Relaxed surfaces of TaPd3Pt4 (I4/mmm)

Miller indices refer to the conventional cell with roughly a = 4.0 Å, c = 15.8 Å. A slab's termination, or an adsorbate's site, needn't be the most stable one. Unless it was free, the lattice is the bulk crystal's, which may come from another functional.

A (001) slab (6 Pd, 8 Pt and 2 Ta atoms), relaxed in r2SCAN with the first 8 atoms held:
16
Lattice="3.9515 0 0 0 3.9515 0 0 0 28.6101" pbc="T T F"
Pd 0 0 6.263
Pd 1.976 1.976 6.296
Pt 1.976 0 8.267
Pt 0 1.976 8.267
Ta 0 0 10.164
Pd 1.976 1.976 10.164
Pt 1.976 0 12.061
Pt 0 1.976 12.061
Pd 0 0 14.123
Pd 1.976 1.976 14.054
Pt 1.976 0 16.109
Pt 0 1.976 16.109
Pd 0 0 17.993
Ta 1.976 1.976 18.042
Pt 1.976 0 19.862
Pt 0 1.976 19.862

A (001) slab with C added as an adsorbate (1 C, 24 Pd, 32 Pt and 8 Ta atoms), relaxed in r2SCAN with the first 32 atoms held:
65
Lattice="7.9029 0 0 0 7.9029 0 0 0 28.6101" pbc="T T F"
Pt 1.976 0 6.243
Pt 5.927 0 6.243
Pt 0 1.976 6.243
Pt 3.951 1.976 6.243
Pt 1.976 3.951 6.243
Pt 5.927 3.951 6.243
Pt 0 5.927 6.243
Pt 3.951 5.927 6.243
Pd 0 0 8.111
Pd 3.951 0 8.111
Ta 1.976 1.976 8.063
Ta 5.927 1.976 8.063
Pd 0 3.951 8.111
Pd 3.951 3.951 8.111
Ta 1.976 5.927 8.063
Ta 5.927 5.927 8.063
Pt 1.976 0 9.994
Pt 5.927 0 9.994
Pt 0 1.976 9.994
Pt 3.951 1.976 9.994
Pt 1.976 3.951 9.994
Pt 5.927 3.951 9.994
Pt 0 5.927 9.994
Pt 3.951 5.927 9.994
Pd 0 0 11.982
Pd 3.951 0 11.982
Pd 0 3.951 11.982
Pd 3.951 3.951 11.982
Pd 1.976 1.976 12.061
Pd 5.927 1.976 12.061
Pd 1.976 5.927 12.061
Pd 5.927 5.927 12.061
Pt 1.979 0.003 14.047
Pt 5.924 0.003 14.047
Pt 1.979 3.948 14.047
Pt 5.924 3.948 14.047
Pt 0 5.927 14.039
Pt 3.951 5.927 14.049
Pt 0 1.976 14.054
Pt 3.951 1.976 14.06
Pd 1.965 1.976 15.947
Pd 5.938 1.976 15.947
Pd 1.967 5.927 15.931
Pd 5.936 5.927 15.931
Ta 3.951 0.003 15.971
Ta 3.951 3.949 15.971
Ta 0 3.974 15.956
Ta 0 7.881 15.957
Pt 0 1.976 17.839
Pt 1.992 3.966 17.84
Pt 5.911 3.966 17.84
Pt 3.951 5.927 17.841
Pt 1.992 7.888 17.84
Pt 5.911 7.888 17.84
Pt 3.951 1.976 17.865
Pt 0 5.927 17.861
Pd 1.984 5.927 19.827
Pd 5.919 5.927 19.827
C 0 1.976 19.945
Pd 1.997 1.976 19.879
Pd 5.906 1.976 19.879
Pd 3.951 3.973 19.872
Pd 3.951 7.882 19.872
Pd 0 3.976 19.973
Pd 0 7.879 19.972

A (001) slab with O added as an adsorbate (1 O, 24 Pd, 32 Pt and 8 Ta atoms), relaxed in r2SCAN with the first 32 atoms held:
65
Lattice="7.9029 0 0 0 7.9029 0 0 0 28.6101" pbc="T T F"
Pt 1.976 0 6.243
Pt 5.927 0 6.243
Pt 0 1.976 6.243
Pt 3.951 1.976 6.243
Pt 1.976 3.951 6.243
Pt 5.927 3.951 6.243
Pt 0 5.927 6.243
Pt 3.951 5.927 6.243
Pd 0 0 8.111
Pd 3.951 0 8.111
Ta 1.976 1.976 8.063
Ta 5.927 1.976 8.063
Pd 0 3.951 8.111
Pd 3.951 3.951 8.111
Ta 1.976 5.927 8.063
Ta 5.927 5.927 8.063
Pt 1.976 0 9.994
Pt 5.927 0 9.994
Pt 0 1.976 9.994
Pt 3.951 1.976 9.994
Pt 1.976 3.951 9.994
Pt 5.927 3.951 9.994
Pt 0 5.927 9.994
Pt 3.951 5.927 9.994
Pd 0 0 11.982
Pd 3.951 0 11.982
Pd 0 3.951 11.982
Pd 3.951 3.951 11.982
Pd 1.976 1.976 12.061
Pd 5.927 1.976 12.061
Pd 1.976 5.927 12.061
Pd 5.927 5.927 12.061
Pt 1.978 0.001 14.047
Pt 5.925 0.001 14.047
Pt 0 1.976 14.034
Pt 1.978 3.951 14.047
Pt 5.925 3.951 14.047
Pt 3.951 5.927 14.043
Pt 3.951 1.976 14.059
Pt 0 5.927 14.055
Pd 1.956 1.976 15.937
Pd 5.947 1.976 15.937
Ta 0 3.953 15.95
Pd 2.014 5.927 15.94
Pd 5.889 5.927 15.94
Ta 0 7.901 15.95
Ta 3.951 0 15.979
Ta 3.951 3.951 15.979
Pt 1.982 0.005 17.843
Pt 5.921 0.005 17.843
Pt 3.951 1.976 17.829
Pt 1.982 3.946 17.843
Pt 5.921 3.946 17.843
Pt 0 5.927 17.751
Pt 0 1.976 17.862
Pt 3.951 5.927 17.935
Pd 1.979 1.976 19.823
Pd 5.924 1.976 19.823
Pd 1.896 5.927 19.8
Pd 6.007 5.927 19.8
Pd 0 0.047 19.927
Pd 3.951 0.025 19.867
Pd 0 3.904 19.927
Pd 3.951 3.927 19.867
O 0 5.927 20.718

A (001) slab with O added as an adsorbate (1 O, 24 Pd, 32 Pt and 8 Ta atoms), relaxed in r2SCAN with the first 32 atoms held:
65
Lattice="7.9029 0 0 0 7.9029 0 0 0 28.6101" pbc="T T F"
Pd 0 0 6.263
Pd 3.951 0 6.263
Pd 1.976 1.976 6.296
Pd 5.927 1.976 6.296
Pd 0 3.951 6.263
Pd 3.951 3.951 6.263
Pd 1.976 5.927 6.296
Pd 5.927 5.927 6.296
Pt 1.976 0 8.267
Pt 5.927 0 8.267
Pt 0 1.976 8.267
Pt 3.951 1.976 8.267
Pt 1.976 3.951 8.267
Pt 5.927 3.951 8.267
Pt 0 5.927 8.267
Pt 3.951 5.927 8.267
Ta 0 0 10.164
Ta 3.951 0 10.164
Pd 1.976 1.976 10.164
Pd 5.927 1.976 10.164
Ta 0 3.951 10.164
Ta 3.951 3.951 10.164
Pd 1.976 5.927 10.164
Pd 5.927 5.927 10.164
Pt 1.976 0 12.061
Pt 5.927 0 12.061
Pt 0 1.976 12.061
Pt 3.951 1.976 12.061
Pt 1.976 3.951 12.061
Pt 5.927 3.951 12.061
Pt 0 5.927 12.061
Pt 3.951 5.927 12.061
Pd 0 0 14.137
Pd 3.951 0 14.119
Pd 1.975 1.975 14.055
Pd 5.928 1.975 14.055
Pd 0 3.951 14.119
Pd 3.951 3.951 14.12
Pd 1.975 5.928 14.055
Pd 5.928 5.928 14.055
Pt 1.995 0 16.112
Pt 5.908 0 16.112
Pt 0 1.995 16.112
Pt 3.951 1.974 16.117
Pt 1.974 3.951 16.117
Pt 5.929 3.951 16.117
Pt 0 5.908 16.112
Pt 3.951 5.929 16.117
Pd 0 0 17.907
Pd 3.951 0 18.05
Ta 1.989 1.989 18.043
Ta 5.914 1.989 18.043
Pd 0 3.951 18.05
Pd 3.951 3.951 17.997
Ta 1.989 5.914 18.043
Ta 5.914 5.914 18.043
Pt 1.961 0 19.892
Pt 5.942 0 19.892
Pt 0 1.961 19.892
Pt 3.951 1.988 19.875
Pt 1.988 3.951 19.875
Pt 5.915 3.951 19.875
Pt 0 5.942 19.892
Pt 3.951 5.915 19.875
O 0 0 20.976

A (001) slab with O2H added as an adsorbate (1 H, 2 O, 24 Pd, 32 Pt and 8 Ta atoms), relaxed in r2SCAN with the first 32 atoms held:
67
Lattice="7.9029 0 0 0 7.9029 0 0 0 28.6101" pbc="T T F"
Pt 1.976 0 6.243
Pt 5.927 0 6.243
Pt 0 1.976 6.243
Pt 3.951 1.976 6.243
Pt 1.976 3.951 6.243
Pt 5.927 3.951 6.243
Pt 0 5.927 6.243
Pt 3.951 5.927 6.243
Pd 0 0 8.111
Pd 3.951 0 8.111
Ta 1.976 1.976 8.063
Ta 5.927 1.976 8.063
Pd 0 3.951 8.111
Pd 3.951 3.951 8.111
Ta 1.976 5.927 8.063
Ta 5.927 5.927 8.063
Pt 1.976 0 9.994
Pt 5.927 0 9.994
Pt 0 1.976 9.994
Pt 3.951 1.976 9.994
Pt 1.976 3.951 9.994
Pt 5.927 3.951 9.994
Pt 0 5.927 9.994
Pt 3.951 5.927 9.994
Pd 0 0 11.982
Pd 3.951 0 11.982
Pd 0 3.951 11.982
Pd 3.951 3.951 11.982
Pd 1.976 1.976 12.061
Pd 5.927 1.976 12.061
Pd 1.976 5.927 12.061
Pd 5.927 5.927 12.061
Pt 1.979 0 14.043
Pt 3.951 1.975 14.038
Pt 1.977 3.953 14.046
Pt 5.923 3.953 14.046
Pt 7.9 5.928 14.045
Pt 5.925 7.902 14.048
Pt 7.902 1.978 14.059
Pt 3.953 5.926 14.056
Pd 1.996 1.976 15.933
Pd 5.901 1.978 15.938
Pd 1.955 5.928 15.934
Pd 5.948 5.927 15.945
Ta 0 0.008 15.966
Ta 7.897 3.935 15.961
Ta 3.95 3.954 15.965
Ta 3.946 7.897 15.959
Pt 1.974 0.005 17.824
Pt 5.93 0.013 17.835
Pt 7.901 1.979 17.831
Pt 1.965 3.945 17.831
Pt 5.931 3.945 17.844
Pt 3.95 5.922 17.823
Pt 3.939 1.976 17.876
Pt 0.013 5.933 17.891
Pd 2.039 1.962 19.831
Pd 5.834 1.953 19.824
Pd 2.012 5.936 19.807
Pd 5.884 5.914 19.807
Pd 0.03 4.03 19.879
Pd 3.949 3.986 19.862
Pd 3.942 7.849 19.862
Pd 7.848 7.823 19.908
O 0.685 1.268 21.318
O 7.521 2.369 21.462
H 7.482 2.461 22.427

A (001) slab with O2H added as an adsorbate (1 H, 2 O, 24 Pd, 32 Pt and 8 Ta atoms), relaxed in r2SCAN with the first 32 atoms held:
67
Lattice="7.9029 0 0 0 7.9029 0 0 0 28.6101" pbc="T T F"
Pt 1.976 0 6.243
Pt 5.927 0 6.243
Pt 0 1.976 6.243
Pt 3.951 1.976 6.243
Pt 1.976 3.951 6.243
Pt 5.927 3.951 6.243
Pt 0 5.927 6.243
Pt 3.951 5.927 6.243
Pd 0 0 8.111
Pd 3.951 0 8.111
Ta 1.976 1.976 8.063
Ta 5.927 1.976 8.063
Pd 0 3.951 8.111
Pd 3.951 3.951 8.111
Ta 1.976 5.927 8.063
Ta 5.927 5.927 8.063
Pt 1.976 0 9.994
Pt 5.927 0 9.994
Pt 0 1.976 9.994
Pt 3.951 1.976 9.994
Pt 1.976 3.951 9.994
Pt 5.927 3.951 9.994
Pt 0 5.927 9.994
Pt 3.951 5.927 9.994
Pd 0 0 11.982
Pd 3.951 0 11.982
Pd 0 3.951 11.982
Pd 3.951 3.951 11.982
Pd 1.976 1.976 12.061
Pd 5.927 1.976 12.061
Pd 1.976 5.927 12.061
Pd 5.927 5.927 12.061
Pt 3.952 1.976 14.042
Pt 1.976 3.952 14.043
Pt 5.925 3.954 14.049
Pt 3.954 5.925 14.05
Pt 7.901 5.928 14.048
Pt 1.978 7.902 14.047
Pt 5.927 7.902 14.049
Pt 7.901 1.978 14.051
Pd 1.981 1.978 15.928
Pd 5.914 1.975 15.935
Pd 1.972 5.92 15.933
Pd 5.935 5.933 15.943
Ta 0 0.001 15.981
Ta 3.948 3.949 15.973
Ta 7.897 3.941 15.959
Ta 3.941 7.897 15.958
Pt 1.982 0.003 17.833
Pt 5.933 0.016 17.848
Pt 0.006 1.985 17.834
Pt 1.967 3.94 17.847
Pt 5.932 3.951 17.841
Pt 3.952 5.928 17.834
Pt 3.935 1.97 17.852
Pt 0.019 5.931 17.86
Pd 2.019 1.991 19.842
Pd 5.906 1.976 19.807
Pd 1.989 5.913 19.812
Pd 5.903 5.908 19.809
Pd 3.963 3.967 19.856
Pd 7.894 3.957 19.86
Pd 7.834 7.834 19.921
Pd 3.962 7.884 19.86
O 0.864 1.054 21.352
H 2.401 0.006 21.77
O 1.582 0.216 22.27
